Relaxed structures: Ca4Bi2Sb

In Ca4Bi2Sb, one Bi atom in 8 was replaced by Cd or In. All runs used one cell of 28 atoms, in which the atoms and the lattice relaxed.

Ca4Bi2Sb (I-42d), relaxed in r2SCAN+D3(BJ):
{"group": "I-42d", "cell": {"a": 9.487, "c": 9.559}, "sites": [["Bi", "8d", 0.121, 0.25, 0.625], ["Ca", "16e", 0.073, 0.1777, 0.2973], ["Sb", "4a", 0, 0, 0]]}

Ca4Bi2Sb (I-42d), relaxed in HSE06:
{"group": "I-42d", "cell": {"a": 9.561, "c": 9.689}, "sites": [["Bi", "8d", 0.1186, 0.25, 0.625], ["Ca", "16e", 0.0722, 0.1784, 0.2968], ["Sb", "4a", 0, 0, 0]]}

Cd substituting for Bi in Ca4Bi2Sb (I-42d), 1 in 8, relaxed in r2SCAN:
28
Lattice="-9.5734 0 0 0 -9.6066 0.0052 0 -0.0052 9.6515" pbc="T T T"
Sb -9.398 -9.546 0.025
Ca -2.862 -8.997 0.408
Ca -6.415 -0.845 0.432
Cd -5.788 -7.206 1.21
Bi -3.497 -2.402 1.208
Ca -2.862 -5.414 2.013
Ca -6.415 -3.959 1.984
Sb -9.398 -4.865 2.395
Ca -0.643 -1.796 2.906
Ca -9.072 -7.948 2.958
Bi -2.596 -8.419 3.534
Bi -7.149 -1.07 3.575
Ca -4.09 -1.752 4.312
Ca -5.579 -7.99 4.531
Sb -4.834 -4.896 4.666
Ca -7.891 -4.137 5.291
Ca -1.766 -5.489 5.405
Bi -8.518 -7.208 6.036
Bi -1.204 -2.405 6.033
Ca -1.766 -8.928 6.668
Ca -7.891 -0.673 6.776
Sb -4.834 -9.521 7.406
Ca -5.579 -6.427 7.541
Ca -4.09 -3.058 7.755
Bi -2.596 -5.997 8.538
Bi -7.149 -3.74 8.492
Ca -9.072 -6.468 9.115
Ca -0.643 -3.014 9.161

Cd substituting for Bi in Ca4Bi2Sb (I-42d), 1 in 8, relaxed in PBEsol:
28
Lattice="-9.4631 0 0 0 -9.4898 0.0068 0 -0.0068 9.5317" pbc="T T T"
Sb -9.298 -9.439 0.024
Ca -2.848 -8.877 0.402
Ca -6.336 -0.822 0.432
Cd -5.731 -7.118 1.197
Bi -3.471 -2.373 1.193
Ca -2.848 -5.359 1.991
Ca -6.336 -3.925 1.954
Sb -9.298 -4.797 2.369
Ca -8.947 -7.85 2.907
Ca -0.651 -1.759 2.861
Bi -2.555 -8.317 3.5
Bi -7.077 -1.065 3.535
Ca -4.047 -1.716 4.278
Ca -5.517 -7.877 4.462
Sb -4.77 -4.825 4.627
Ca -7.796 -4.076 5.217
Ca -1.733 -5.431 5.32
Bi -8.41 -7.122 5.962
Bi -1.185 -2.377 5.959
Ca -1.733 -8.812 6.605
Ca -7.796 -0.678 6.701
Sb -4.77 -9.419 7.298
Ca -5.517 -6.367 7.463
Ca -4.047 -3.038 7.64
Bi -2.555 -5.926 8.425
Bi -7.077 -3.689 8.383
Ca -8.947 -6.393 9.018
Ca -0.651 -2.995 9.057

Cd substituting for Bi in Ca4Bi2Sb (I-42d), 1 in 8, relaxed in r2SCAN+D3(BJ):
28
Lattice="-9.4985 0 0 0 -9.526 0.0098 0 -0.0098 9.5657" pbc="T T T"
Sb -9.328 -9.468 0.028
Ca -2.852 -8.915 0.403
Ca -6.361 -0.836 0.43
Cd -5.758 -7.146 1.203
Bi -3.475 -2.383 1.198
Ca -2.852 -5.377 2.003
Ca -6.361 -3.93 1.966
Sb -9.328 -4.824 2.378
Ca -8.989 -7.887 2.927
Ca -0.646 -1.771 2.875
Bi -2.573 -8.351 3.508
Bi -7.095 -1.068 3.545
Ca -4.057 -1.727 4.29
Ca -5.539 -7.918 4.489
Sb -4.792 -4.85 4.638
Ca -7.83 -4.095 5.243
Ca -1.742 -5.452 5.348
Bi -8.447 -7.151 5.986
Bi -1.191 -2.388 5.981
Ca -1.742 -8.849 6.623
Ca -7.83 -0.681 6.719
Sb -4.792 -9.451 7.334
Ca -5.539 -6.383 7.483
Ca -4.057 -3.048 7.672
Bi -7.095 -3.707 8.417
Bi -2.573 -5.95 8.464
Ca -8.989 -6.415 9.045
Ca -0.646 -3.004 9.087

Cd substituting for Bi in Ca4Bi2Sb (I-42d), 1 in 8, relaxed in HSE06:
28
Lattice="-9.5874 0 0 0 -9.6227 0.0172 0 -0.0172 9.6842" pbc="T T T"
Sb -9.402 -9.56 0.041
Ca -2.852 -9.016 0.408
Ca -6.422 -0.857 0.43
Cd -5.802 -7.219 1.223
Bi -3.501 -2.408 1.215
Ca -2.852 -5.422 2.039
Ca -6.422 -3.959 2
Sb -9.402 -4.879 2.406
Ca -0.641 -1.809 2.92
Ca -9.098 -7.966 2.98
Bi -2.615 -8.453 3.546
Bi -7.161 -1.075 3.588
Ca -4.1 -1.769 4.335
Ca -5.594 -8.021 4.569
Sb -4.835 -4.921 4.68
Ca -7.9 -4.151 5.309
Ca -1.764 -5.501 5.44
Bi -8.534 -7.228 6.066
Bi -1.204 -2.416 6.057
Ca -1.764 -8.954 6.691
Ca -7.9 -0.682 6.804
Sb -4.835 -9.535 7.451
Ca -5.594 -6.435 7.562
Ca -4.1 -3.064 7.778
Bi -7.161 -3.758 8.526
Bi -2.615 -6.002 8.585
Ca -9.098 -6.489 9.151
Ca -0.641 -3.023 9.193

In substituting for Bi in Ca4Bi2Sb (I-42d), 1 in 8, relaxed in r2SCAN (doubtful: the result may have an error that comes from the set-up or the analysis):
28
Lattice="-9.5924 0 0 0 -9.657 -0.0286 0 0.029 9.6432" pbc="T T T"
Sb -9.373 -9.609 0.023
Ca -2.764 -9.139 0.383
Ca -6.403 -0.823 0.483
In -5.313 -7.239 1.184
Bi -3.495 -2.411 1.198
Ca -6.403 -3.998 1.914
Ca -2.764 -5.34 1.985
Sb -9.373 -4.87 2.344
Ca -9.124 -7.969 2.93
Ca -0.632 -1.812 2.89
Bi -2.676 -8.396 3.476
Bi -7.175 -1.081 3.612
Ca -4.109 -1.785 4.24
Ca -5.656 -8.07 4.552
Sb -4.893 -4.97 4.554
Ca -7.947 -4.143 5.235
Ca -1.834 -5.508 5.379
Bi -8.618 -7.225 6.006
Bi -1.289 -2.396 6.02
Ca -1.834 -8.942 6.632
Ca -7.947 -0.649 6.804
Sb -4.893 -9.479 7.457
Ca -5.656 -6.379 7.46
Ca -4.109 -3.007 7.799
Bi -7.175 -3.712 8.428
Bi -2.676 -6.054 8.535
Ca -9.124 -6.48 9.081
Ca -0.632 -2.98 9.15

In substituting for Bi in Ca4Bi2Sb (I-42d), 1 in 8, relaxed in PBEsol (doubtful: the result may have an error that comes from the set-up or the analysis):
28
Lattice="-9.4703 0 0 0 -9.5227 -0.0199 0 0.0202 9.5339" pbc="T T T"
Sb -9.265 -9.482 0.021
Ca -2.765 -8.976 0.383
Ca -6.318 -0.817 0.462
In -5.379 -7.14 1.177
Bi -3.464 -2.378 1.187
Ca -6.318 -3.939 1.912
Ca -2.765 -5.303 1.971
Sb -9.265 -4.797 2.332
Ca -0.646 -1.767 2.85
Ca -8.977 -7.86 2.886
Bi -2.617 -8.289 3.46
Bi -7.09 -1.064 3.558
Ca -4.054 -1.736 4.227
Ca -5.573 -7.935 4.489
Sb -4.813 -4.876 4.544
Ca -7.836 -4.081 5.184
Ca -1.786 -5.441 5.305
Bi -8.486 -7.129 5.944
Bi -1.243 -2.368 5.954
Ca -1.786 -8.818 6.582
Ca -7.836 -0.655 6.723
Sb -4.813 -9.383 7.343
Ca -5.573 -6.323 7.398
Ca -4.054 -3 7.68
Bi -7.09 -3.672 8.349
Bi -2.617 -5.97 8.427
Ca -8.977 -6.399 9.002
Ca -0.646 -2.969 9.058

In substituting for Bi in Ca4Bi2Sb (I-42d), 1 in 8, relaxed in HSE06 (doubtful: the result may have an error that comes from the set-up or the analysis):
28
Lattice="-9.611 0 0 0 -9.6861 -0.0286 0 0.029 9.6568" pbc="T T T"
Sb -9.374 -9.638 0.027
Ca -2.739 -9.188 0.376
Ca -6.413 -0.834 0.488
In -5.269 -7.261 1.186
Bi -3.502 -2.418 1.2
Ca -6.413 -4.002 1.912
Ca -2.739 -5.334 1.996
Sb -9.374 -4.884 2.344
Ca -9.155 -7.993 2.937
Ca -0.634 -1.821 2.896
Bi -2.703 -8.417 3.464
Bi -7.194 -1.085 3.621
Ca -4.124 -1.801 4.241
Sb -4.903 -5.007 4.531
Ca -5.679 -8.113 4.574
Ca -7.96 -4.154 5.236
Ca -1.844 -5.524 5.398
Bi -8.643 -7.246 6.014
Bi -1.304 -2.403 6.028
Ca -1.844 -8.969 6.63
Ca -7.96 -0.653 6.821
Sb -4.903 -9.485 7.497
Ca -5.679 -6.38 7.454
Ca -4.124 -3.006 7.816
Bi -7.194 -3.721 8.436
Bi -2.703 -6.076 8.564
Ca -9.155 -6.5 9.091
Ca -0.634 -2.986 9.161
